Relaxed structures from a DFT study of one O atom on free-standing monolayer 1H-MoS2 with O in place of one S of the upper face

They can include metastable forms, forms that only their symmetry keeps from distorting, and reference structures, such as a clean host or a free molecule. Many lattices were held, and may come from another functional. Learned potentials proposed many of the starting structures, and made any amorphous part.

A sheet (27 Mo, 2 O and 53 S atoms), relaxed in r2SCAN+rVV10:
82
Lattice="14.2902 8.2505 0 -14.2902 8.2505 0 0 0 17" pbc="T T F"
S -0.008 0.025 6.183
S -1.604 2.754 6.342
S 1.593 2.752 6.343
S -11.119 8.286 6.327
S 11.111 8.265 6.343
S -1.596 13.743 6.33
S 1.575 13.747 6.347
S -4.77 2.756 6.379
S 4.766 2.759 6.379
S -9.506 5.493 6.352
S -6.348 5.505 6.391
S -3.181 5.502 6.39
S -0.005 5.509 6.373
S 3.174 5.5 6.386
S 6.349 5.503 6.393
S 9.518 5.5 6.373
S -1.597 8.25 6.392
S 4.766 8.247 6.393
S -7.945 8.257 6.387
S -4.767 8.254 6.398
S 1.585 8.251 6.39
S 7.939 8.254 6.386
S -6.353 11.002 6.393
S -3.178 11.003 6.389
S -0.02 10.985 6.362
S 3.189 10.987 6.365
S 6.354 10.999 6.388
Mo -1.529 0.891 7.848
Mo 1.519 0.884 7.845
Mo -0.031 14.759 7.829
Mo -6.351 3.669 7.948
Mo -3.172 3.654 7.934
Mo -0.005 3.652 7.906
Mo 3.165 3.654 7.932
Mo -11.106 6.445 7.879
Mo -7.949 6.418 7.939
Mo -1.589 6.412 7.947
Mo 1.583 6.411 7.943
Mo 7.945 6.422 7.945
Mo 11.13 6.427 7.905
Mo -9.555 9.174 7.929
Mo -0.008 9.172 7.945
Mo 3.177 9.171 7.945
Mo 9.542 9.172 7.932
Mo -4.761 11.927 7.946
Mo -1.577 11.939 7.929
Mo 1.577 11.896 7.904
Mo 4.756 11.925 7.933
Mo 6.347 3.668 7.95
Mo -4.765 6.417 7.955
Mo 4.759 6.414 7.952
Mo -6.36 9.171 7.953
Mo -3.177 9.173 7.955
Mo 6.354 9.168 7.95
O -0.011 0.007 8.933
S 1.546 13.8 9.348
S -4.754 2.744 9.5
S -1.559 2.687 9.459
S 1.551 2.682 9.456
S 4.744 2.744 9.499
S -9.561 5.52 9.481
S -6.362 5.504 9.507
S -3.171 5.482 9.505
S -0.002 5.471 9.491
S 3.163 5.482 9.503
S 6.355 5.503 9.508
S 9.553 5.52 9.491
S -1.588 8.248 9.509
S 1.584 8.249 9.502
S -11.2 8.254 9.455
S -7.97 8.255 9.498
S -4.769 8.256 9.514
S 4.762 8.252 9.509
S 7.959 8.257 9.503
S 11.188 8.261 9.456
S -6.351 11.008 9.509
S -3.161 11.025 9.502
S 0.001 11.022 9.494
S 3.16 11.019 9.492
S 6.342 11.009 9.502
S -1.54 13.823 9.46
O 1.542 13.816 10.817

A sheet (27 Mo, 2 O and 53 S atoms), relaxed in r2SCAN+rVV10:
82
Lattice="14.2902 8.2505 0 -14.2902 8.2505 0 0 0 17" pbc="T T F"
O -1.59 13.716 6.236
S 0 -0.001 7.453
S -1.596 2.744 7.59
S 1.599 2.748 7.586
S -4.766 2.756 7.62
S 4.77 2.754 7.619
S -9.523 5.501 7.615
S -6.35 5.505 7.631
S -3.176 5.501 7.627
S 0 5.509 7.611
S 3.179 5.5 7.625
S 6.352 5.505 7.631
S 9.528 5.503 7.622
S -11.116 8.264 7.592
S -7.941 8.256 7.628
S -4.763 8.253 7.637
S -1.589 8.255 7.636
S 1.592 8.254 7.631
S 4.766 8.254 7.635
S 7.944 8.255 7.631
S 11.118 8.262 7.595
S -6.346 11.003 7.635
S -3.169 11.004 7.636
S -0.001 10.999 7.628
S 3.172 11.006 7.631
S 6.351 11.002 7.631
S 1.575 13.75 7.596
S -1.576 13.747 7.704
Mo -1.524 0.886 9.105
Mo 1.524 0.89 9.101
Mo 0.003 3.654 9.147
Mo 0.03 14.761 9.125
Mo -6.35 3.67 9.188
Mo -3.168 3.655 9.174
Mo 3.17 3.654 9.172
Mo 6.349 3.67 9.188
Mo -11.128 6.425 9.155
Mo -7.946 6.423 9.185
Mo -4.761 6.415 9.192
Mo -1.585 6.412 9.184
Mo 1.588 6.412 9.182
Mo 4.763 6.417 9.19
Mo 7.946 6.418 9.189
Mo 11.103 6.448 9.179
Mo -9.543 9.172 9.175
Mo -6.356 9.169 9.194
Mo -3.177 9.173 9.198
Mo 0.006 9.171 9.193
Mo 3.176 9.172 9.192
Mo 6.357 9.171 9.192
Mo 9.549 9.177 9.178
Mo -4.756 11.926 9.193
Mo -1.576 11.898 9.204
Mo 1.579 11.933 9.182
Mo 4.76 11.926 9.185
O 0.004 0.026 10.205
S -1.553 2.694 10.703
S 1.559 2.693 10.703
S 4.751 2.746 10.74
S -4.751 2.751 10.741
S -9.548 5.517 10.733
S -6.356 5.503 10.747
S -3.166 5.484 10.743
S 0.003 5.474 10.73
S 3.169 5.484 10.74
S 6.353 5.503 10.748
S -1.584 8.246 10.749
S 1.591 8.244 10.748
S -11.187 8.261 10.703
S -7.961 8.256 10.744
S 7.961 8.257 10.744
S 11.187 8.281 10.721
S -6.352 11.006 10.749
S 3.169 11.018 10.744
S 6.35 11.008 10.747
S -1.546 13.812 10.703
S 1.566 13.804 10.721
S 9.534 5.511 10.751
S -4.766 8.249 10.753
S 4.765 8.252 10.75
S -3.18 11.005 10.764
S 0.018 11.002 10.76

A sheet (27 Mo, 2 O and 53 S atoms), relaxed in r2SCAN+rVV10:
82
Lattice="14.2902 8.2505 0 -14.2902 8.2505 0 0 0 17" pbc="T T F"
O -0.009 0.013 6.176
S -0.004 0.019 7.643
S -4.769 2.775 7.701
S -1.603 2.762 7.669
S 1.599 2.763 7.667
S 4.768 2.776 7.698
S -9.531 5.523 7.693
S -6.354 5.524 7.705
S -3.179 5.519 7.701
S -0.002 5.519 7.691
S 3.177 5.519 7.699
S 6.353 5.525 7.704
S 9.529 5.524 7.695
S -11.117 8.287 7.667
S -7.941 8.275 7.7
S -4.764 8.273 7.709
S -1.59 8.271 7.704
S 1.588 8.271 7.703
S 4.763 8.273 7.708
S 7.94 8.276 7.702
S 11.114 8.287 7.671
S -6.349 11.024 7.705
S -3.172 11.023 7.703
S -0.001 11.018 7.7
S 3.17 11.023 7.702
S 6.348 11.023 7.705
S -1.575 13.767 7.671
S 1.571 13.767 7.67
Mo -1.567 0.925 9.205
Mo 1.564 0.925 9.202
Mo -0.001 3.666 9.233
Mo -11.136 6.45 9.234
Mo 11.133 6.45 9.236
Mo -0.001 14.715 9.206
Mo -6.354 3.69 9.264
Mo -3.169 3.678 9.254
Mo 3.168 3.678 9.251
Mo 6.352 3.69 9.262
Mo -7.947 6.443 9.259
Mo -4.764 6.436 9.265
Mo -1.589 6.431 9.258
Mo 1.587 6.431 9.257
Mo 4.762 6.435 9.264
Mo 7.945 6.443 9.26
Mo -9.541 9.188 9.252
Mo -6.355 9.191 9.265
Mo -3.174 9.192 9.265
Mo -0.001 9.188 9.262
Mo 3.172 9.192 9.264
Mo 6.354 9.19 9.265
Mo 9.539 9.188 9.255
Mo -4.757 11.944 9.26
Mo 4.755 11.943 9.259
Mo -1.582 11.952 9.255
Mo 1.581 11.952 9.254
O 0 0.022 10.223
S -1.565 2.729 10.8
S 1.564 2.728 10.798
S -4.756 2.768 10.816
S 4.754 2.767 10.813
S -9.552 5.536 10.807
S -6.359 5.525 10.822
S -3.171 5.509 10.819
S 0 5.495 10.805
S 3.168 5.508 10.817
S 6.356 5.523 10.821
S 9.55 5.536 10.809
S -11.165 8.274 10.798
S -7.956 8.276 10.818
S -4.764 8.273 10.824
S -1.586 8.266 10.821
S 1.585 8.266 10.82
S 4.762 8.272 10.823
S 7.953 8.275 10.82
S 11.163 8.273 10.802
S -6.348 11.027 10.822
S -3.166 11.035 10.82
S 0 11.032 10.816
S 3.164 11.034 10.819
S 6.345 11.027 10.822
S -1.563 13.815 10.802
S 1.562 13.815 10.801

A sheet (27 Mo, 2 O and 53 S atoms), relaxed in r2SCAN+rVV10:
82
Lattice="14.2902 8.2505 0 -14.2902 8.2505 0 0 0 17" pbc="T T F"
S -0.024 16.475 6.63
S -1.608 2.699 6.737
S 1.576 2.729 6.703
S -4.769 2.767 6.715
S 4.764 2.755 6.718
S -9.519 5.511 6.691
S -6.345 5.523 6.711
S -3.181 5.495 6.729
S -0.02 5.485 6.713
S 3.159 5.48 6.708
S 6.336 5.495 6.722
S 1.58 8.236 6.711
S 4.749 8.25 6.705
S -11.133 8.273 6.699
S -7.936 8.277 6.721
S -1.61 8.257 6.747
S 7.933 8.259 6.721
S 3.158 11.008 6.719
S 6.344 11.011 6.701
S 1.559 13.75 6.73
S 9.543 5.527 6.81
S 11.107 8.229 6.795
S -4.758 8.274 6.75
S -6.323 11.026 6.769
S -3.158 11.035 6.804
S -0.001 10.996 6.752
S -1.622 13.777 6.969
Mo 1.522 0.887 8.236
Mo -11.101 6.427 8.248
Mo -0.009 3.644 8.269
Mo 3.159 3.647 8.272
Mo -6.363 3.688 8.266
Mo -3.181 3.659 8.288
Mo 6.335 3.67 8.295
Mo -7.942 6.432 8.265
Mo -4.765 6.422 8.289
Mo -1.595 6.405 8.287
Mo 1.578 6.396 8.269
Mo 4.736 6.413 8.268
Mo 7.886 6.431 8.3
Mo 0.014 9.14 8.289
Mo 12.754 9.124 8.296
Mo -9.545 9.176 8.273
Mo -6.358 9.175 8.305
Mo -3.182 9.177 8.328
Mo 3.169 9.163 8.268
Mo 6.333 9.18 8.265
Mo 9.503 9.212 8.293
Mo 1.592 11.918 8.299
Mo 4.761 11.93 8.259
Mo 0.079 14.744 8.329
Mo -4.764 11.94 8.367
Mo -1.524 11.857 8.387
Mo 11.02 6.481 8.462
O 0.024 0.014 9.375
S -1.568 2.717 9.847
S 1.559 2.698 9.823
S 4.739 2.743 9.841
S -4.79 2.791 9.845
S -9.523 5.512 9.817
S -6.366 5.512 9.833
S -3.177 5.491 9.849
S -0.003 5.475 9.833
S 3.155 5.48 9.83
S 6.295 5.506 9.848
S 1.604 8.219 9.835
S -11.166 8.259 9.811
S -7.965 8.252 9.839
S 4.75 8.252 9.825
S 7.901 8.284 9.844
S 3.193 11 9.833
S 6.338 11.015 9.821
S 9.374 5.527 9.907
S -4.777 8.244 9.867
S -1.581 8.228 9.857
S 11.083 8.39 9.88
S 0.076 10.911 9.892
S -6.382 10.999 9.879
S -3.167 11.005 9.919
S 1.677 13.792 9.858
S -1.049 13.528 10.142
O -2.415 14.244 10.37

A sheet (27 Mo, 2 O and 53 S atoms), relaxed in r2SCAN+rVV10:
82
Lattice="14.2902 8.2505 0 -14.2902 8.2505 0 0 0 17" pbc="T T F"
S -14.284 8.249 6.544
S -1.602 2.76 6.634
S 1.618 2.759 6.64
S -4.791 2.767 6.678
S -6.382 5.512 6.695
S -3.192 5.505 6.67
S 0.012 5.514 6.654
S 3.21 5.504 6.692
S 6.387 5.514 6.737
S 7.935 8.247 6.726
S -11.111 8.261 6.681
S -7.944 8.269 6.712
S -4.786 8.253 6.703
S -1.593 8.251 6.688
S 1.611 8.25 6.694
S 4.767 8.261 6.721
S 11.1 8.257 6.698
S -9.496 11.013 6.705
S -6.323 11.029 6.748
S 3.144 11.027 6.738
S 6.324 11.008 6.713
S 1.532 13.775 6.741
S 4.737 13.762 6.712
S 9.586 5.535 6.787
S -3.175 11.005 6.765
S -0.007 10.996 6.757
S -1.57 13.704 6.894
Mo -1.533 0.93 8.172
Mo 1.537 0.923 8.174
Mo -3.178 3.668 8.221
Mo 0.007 3.666 8.191
Mo 3.181 3.664 8.241
Mo -4.778 6.409 8.247
Mo -1.588 6.401 8.225
Mo 1.602 6.405 8.237
Mo -6.368 3.683 8.254
Mo 6.36 3.679 8.291
Mo -11.142 6.44 8.266
Mo -7.96 6.432 8.266
Mo 4.775 6.422 8.277
Mo 7.962 6.431 8.311
Mo 11.16 6.527 8.341
Mo -3.194 9.13 8.27
Mo 0.019 9.123 8.262
Mo -9.541 9.182 8.262
Mo -6.359 9.172 8.281
Mo 3.174 9.173 8.277
Mo 6.349 9.18 8.28
Mo 9.522 9.211 8.258
Mo -4.745 11.926 8.34
Mo 1.561 11.935 8.321
Mo 4.746 11.936 8.281
Mo -0.001 14.84 8.27
Mo -1.584 11.801 8.393
O 0.019 0.11 9.287
O -1.492 14.594 9.733
S -1.553 2.733 9.758
S 1.557 2.724 9.765
S -4.762 2.791 9.805
S 4.747 2.756 9.825
S -9.554 5.528 9.83
S -6.365 5.509 9.816
S -3.17 5.485 9.789
S 0.003 5.473 9.774
S 3.172 5.485 9.812
S -4.782 8.216 9.828
S -1.585 8.2 9.811
S 1.602 8.211 9.821
S -11.189 8.289 9.794
S -7.964 8.261 9.83
S 4.763 8.257 9.837
S 7.953 8.286 9.843
S 11.147 8.393 9.809
S 6.346 11.02 9.83
S 1.526 13.834 9.838
S 6.357 5.512 9.853
S 9.581 5.54 9.876
S -3.223 10.893 9.882
S 0.055 10.89 9.87
S -6.362 10.999 9.863
S 3.174 11.012 9.851
S -1.545 13.106 10.456

A sheet (27 Mo, 2 O and 53 S atoms), relaxed in r2SCAN+rVV10:
82
Lattice="14.2902 8.2505 0 -14.2902 8.2505 0 0 0 17" pbc="T T F"
S 0.097 0.056 6.829
S -4.784 2.78 7.012
S -1.599 2.78 6.959
S 1.612 2.779 6.961
S 4.774 2.757 6.999
S -9.514 5.496 6.997
S -6.354 5.51 7.01
S -3.18 5.502 7.015
S 0.002 5.513 6.997
S 3.181 5.51 7.002
S 6.343 5.502 7.018
S 9.492 5.481 6.992
S -4.769 8.241 7.016
S -1.591 8.243 7.015
S 1.595 8.244 7.009
S -11.078 8.258 6.961
S -7.928 8.251 7.003
S 4.752 8.251 7.015
S 7.908 8.252 7.019
S 11.011 8.325 6.992
S -6.354 10.993 7.018
S -3.191 10.974 7.018
S 0.015 10.969 7.011
S 3.175 10.997 7.014
S 6.343 11.003 7.015
S -1.575 13.625 6.992
S 1.608 13.728 6.958
Mo 1.603 0.926 8.476
Mo -1.524 1.008 8.531
Mo -0.003 3.665 8.536
Mo 0.111 14.678 8.531
Mo 3.172 14.666 8.536
Mo -6.364 3.688 8.573
Mo -3.164 3.667 8.568
Mo 3.179 3.672 8.552
Mo 6.346 3.665 8.572
Mo -7.941 6.425 8.567
Mo -4.769 6.413 8.577
Mo -1.587 6.411 8.569
Mo 1.593 6.412 8.566
Mo 4.755 6.418 8.576
Mo 7.93 6.406 8.58
Mo 11.015 6.36 8.585
O 12.707 7.337 8.635
Mo -3.186 9.149 8.577
Mo 0.011 9.146 8.573
Mo -9.521 9.168 8.552
Mo -6.355 9.159 8.576
Mo 3.17 9.165 8.576
Mo 6.329 9.169 8.577
Mo 9.466 9.211 8.574
Mo -1.58 11.843 8.573
Mo -4.777 11.916 8.58
Mo 1.594 11.928 8.567
Mo 4.759 11.922 8.569
O 0.181 0.105 9.602
S -1.554 2.749 10.135
S 1.581 2.715 10.084
S 4.753 2.744 10.119
S -4.777 2.781 10.132
S -9.54 5.514 10.116
S -6.363 5.511 10.137
S -3.171 5.495 10.132
S 0.006 5.483 10.117
S 3.17 5.488 10.129
S 6.338 5.496 10.135
S -4.771 8.241 10.14
S -1.586 8.237 10.133
S 1.591 8.236 10.136
S 4.75 8.249 10.14
S -11.149 8.262 10.084
S -7.953 8.252 10.13
S 7.911 8.256 10.136
S -6.363 10.992 10.135
S -3.185 10.975 10.136
S 0.02 10.973 10.131
S 3.173 11.008 10.131
S 6.34 11.01 10.133
S 1.604 13.781 10.134
S 9.491 5.48 10.171
S 11.012 8.34 10.162
S -1.562 13.618 10.162

A sheet (27 Mo, 2 O and 53 S atoms), relaxed in r2SCAN+rVV10:
82
Lattice="14.2902 8.2505 0 -14.2902 8.2505 0 0 0 17" pbc="T T F"
S 0.619 0.358 6.513
S -1.613 2.714 7.219
S 1.68 2.852 7.232
O 13.61 7.859 7.197
S -10.981 8.28 7.232
S 1.543 13.748 7.22
S 4.805 2.775 7.342
S -6.359 5.498 7.325
S -3.191 5.493 7.304
S -0.003 5.518 7.278
S 3.198 5.525 7.333
S 9.483 5.476 7.336
S -4.769 8.242 7.35
S -1.605 8.243 7.327
S 1.581 8.245 7.325
S 7.895 8.239 7.342
S 10.988 8.235 7.261
S -7.907 8.258 7.333
S -3.208 10.969 7.342
S -0.025 10.971 7.304
S 3.161 10.992 7.304
S 6.335 10.99 7.328
S 9.487 10.994 7.304
S -1.665 13.65 7.261
S 4.776 13.74 7.279
S 6.345 5.501 7.368
S 4.753 8.25 7.35
S -6.354 10.995 7.369
Mo 1.636 0.945 8.656
Mo 12.692 9.082 8.693
Mo -0.079 14.702 8.693
Mo -3.175 3.634 8.83
Mo 0.002 3.633 8.771
Mo -11.144 6.436 8.772
Mo 11.097 6.408 8.846
Mo 1.56 11.935 8.831
Mo 3.192 3.685 8.881
Mo 6.357 3.671 8.93
Mo -7.952 6.418 8.877
Mo -4.767 6.396 8.889
Mo -1.593 6.392 8.863
Mo 1.581 6.406 8.876
Mo 4.756 6.426 8.92
Mo 7.929 6.42 8.918
Mo -3.18 9.149 8.907
Mo -9.504 9.173 8.881
Mo -6.347 9.157 8.92
Mo -0.01 9.155 8.881
Mo 3.156 9.175 8.89
Mo 6.332 9.173 8.908
Mo 9.496 9.165 8.87
Mo -4.767 11.908 8.918
Mo -1.605 11.893 8.87
Mo 4.738 11.925 8.864
Mo 7.923 11.916 8.882
O 0.026 0.016 9.606
S -1.554 2.627 10.318
S 1.547 2.673 10.342
S -11.203 8.255 10.342
S 1.497 13.843 10.319
S -4.753 2.75 10.422
S -3.163 5.445 10.42
S -0.011 5.428 10.394
S -6.37 5.493 10.443
S -1.582 8.215 10.444
S 1.571 8.238 10.443
S 11.189 8.271 10.363
S 0.004 11.01 10.422
S 3.134 11.039 10.421
S 6.323 11.024 10.445
S -1.534 13.806 10.363
S 4.695 13.778 10.395
S 4.748 2.742 10.466
S 3.152 5.496 10.46
S 6.346 5.51 10.487
S 9.547 5.513 10.458
S -7.955 8.233 10.461
S -4.758 8.218 10.468
S 4.738 8.271 10.468
S 7.937 8.265 10.466
S -6.346 10.992 10.487
S -3.165 10.993 10.466

A sheet (27 Mo, 2 O and 53 S atoms), relaxed in r2SCAN+rVV10:
82
Lattice="14.2902 8.2505 0 -14.2902 8.2505 0 0 0 17" pbc="T T F"
O -0.829 0.478 6.596
S -13.773 7.951 6.742
S 1.604 2.744 7.13
S -1.706 2.864 7.143
S 10.956 8.295 7.143
S -1.575 13.739 7.13
S -9.493 5.48 7.248
S -0.016 5.529 7.202
S 3.174 5.506 7.232
S 9.493 5.499 7.202
S -10.99 8.248 7.161
S -9.506 11.007 7.234
S -3.182 10.998 7.232
S 0.005 10.979 7.234
S 1.652 13.643 7.161
S -4.825 2.785 7.252
S -6.359 5.511 7.284
S -3.215 5.54 7.251
S 6.338 5.505 7.251
S -7.91 8.251 7.264
S -4.77 8.261 7.275
S -1.599 8.258 7.251
S 1.585 8.253 7.255
S 4.75 8.25 7.275
S 7.884 8.264 7.251
S -6.355 11.001 7.255
S 3.189 10.975 7.264
S 6.337 11.001 7.284
Mo -1.637 0.944 8.54
Mo -12.681 9.119 8.604
Mo 0.052 14.672 8.604
Mo -0.025 3.636 8.686
Mo -11.114 6.416 8.748
Mo 11.128 6.453 8.686
Mo 3.155 3.648 8.759
Mo -6.374 3.679 8.844
Mo -3.21 3.692 8.788
Mo 6.349 3.675 8.81
Mo -7.944 6.427 8.833
Mo -4.774 6.434 8.841
Mo -1.599 6.416 8.799
Mo 1.575 6.402 8.79
Mo 4.75 6.407 8.817
Mo 7.934 6.426 8.798
Mo -9.516 9.171 8.796
Mo -6.35 9.182 8.833
Mo -3.174 9.183 8.817
Mo -0.009 9.164 8.81
Mo 3.163 9.158 8.833
Mo 6.331 9.167 8.841
Mo 9.488 9.184 8.788
Mo -4.758 11.935 8.79
Mo -1.582 11.943 8.759
Mo 1.59 11.905 8.796
Mo 4.752 11.915 8.833
O -0.034 0.019 9.488
S -1.571 2.652 10.238
S 1.527 2.651 10.248
S 11.208 8.284 10.238
S -1.533 13.852 10.247
S 4.732 2.756 10.347
S -0.011 5.427 10.312
S 3.145 5.459 10.348
S 9.584 5.546 10.312
S -11.195 8.257 10.287
S -3.156 11.047 10.349
S -0.021 11.024 10.348
S 1.542 13.817 10.287
S -4.763 2.749 10.376
S -9.568 5.524 10.364
S -6.364 5.516 10.404
S -3.169 5.497 10.377
S 6.354 5.504 10.37
S -1.59 8.245 10.37
S 1.564 8.225 10.372
S 4.744 8.231 10.394
S 7.945 8.245 10.377
S -7.955 8.268 10.388
S -4.757 8.276 10.393
S -6.341 11.033 10.372
S 3.152 11.005 10.388
S 6.331 11.003 10.404

A sheet (27 Mo, 2 O and 53 S atoms), relaxed in r2SCAN+rVV10:
82
Lattice="14.2902 8.2505 0 -14.2902 8.2505 0 0 0 17" pbc="T T F"
S -0.018 0.024 6.663
S 1.606 2.752 6.716
S 0.002 5.526 6.742
S 3.183 5.509 6.74
S -11.102 8.254 6.718
S -9.513 11 6.734
S -1.584 2.718 6.813
S -9.522 5.497 6.758
S -6.338 5.484 6.789
S -3.173 5.465 6.802
S 6.358 5.507 6.765
S 9.516 5.499 6.778
S -7.93 8.235 6.752
S -4.751 8.235 6.773
S -1.587 8.253 6.768
S 1.587 8.274 6.755
S 4.763 8.265 6.764
S 7.952 8.254 6.803
S -6.348 10.986 6.752
S -3.158 11.007 6.776
S -0.003 11.017 6.774
S 3.169 11.023 6.77
S 6.366 11.008 6.793
S 9.54 10.974 6.837
S -1.593 13.775 6.796
S 1.553 13.766 6.762
S 11.164 8.283 6.985
Mo -12.713 9.144 8.247
Mo 0.037 3.696 8.296
Mo 3.186 3.662 8.289
Mo -11.123 6.43 8.299
Mo -7.941 6.415 8.326
Mo -4.757 6.411 8.346
Mo -1.578 6.421 8.329
Mo 1.597 6.431 8.303
Mo 4.757 6.418 8.314
Mo 7.928 6.406 8.346
Mo -9.528 9.168 8.296
Mo -6.352 9.155 8.317
Mo -3.17 9.168 8.33
Mo 0.001 9.177 8.325
Mo 3.169 9.183 8.321
Mo 6.335 9.167 8.342
Mo -7.941 11.909 8.307
Mo -4.775 11.898 8.321
Mo -1.573 11.934 8.343
Mo 1.578 11.939 8.331
Mo 4.758 11.928 8.332
Mo 0.009 14.753 8.31
Mo -1.411 0.922 8.424
Mo -3.158 3.647 8.388
Mo -6.342 3.668 8.368
Mo 9.474 9.162 8.432
Mo -3.216 14.606 8.391
O -14.151 8.266 9.391
S 1.602 2.715 9.839
S -11.144 8.265 9.845
S -1.471 2.82 9.894
S -9.546 5.518 9.878
S -6.358 5.515 9.906
S -3.156 5.511 9.911
S 0.031 5.516 9.87
S 3.172 5.489 9.861
S 6.327 5.483 9.88
S 4.737 8.246 9.884
S 7.854 8.231 9.938
S -7.953 8.254 9.873
S -4.763 8.255 9.889
S -1.581 8.255 9.888
S 1.591 8.255 9.876
S -9.532 10.994 9.858
S -6.366 10.981 9.875
S -3.171 11.002 9.888
S 0.007 11.008 9.895
S 3.166 11.017 9.887
S 6.333 11.007 9.903
S -4.816 13.669 9.917
S -1.546 13.794 9.905
S 1.572 13.809 9.878
S -4.756 2.758 9.958
S 10.729 7.982 10.188
O 12.143 8.631 10.337
